Relaxed crystal structures

NdNiO2 (P4/mmm), relaxed in r2SCAN:
{"group": "P4/mmm", "cell": {"a": 3.921, "c": 3.269}, "sites": [["Nd", "1a", 0, 0, 0], ["Ni", "1d", 0.5, 0.5, 0.5], ["O", "2e", 0, 0.5, 0.5]]}
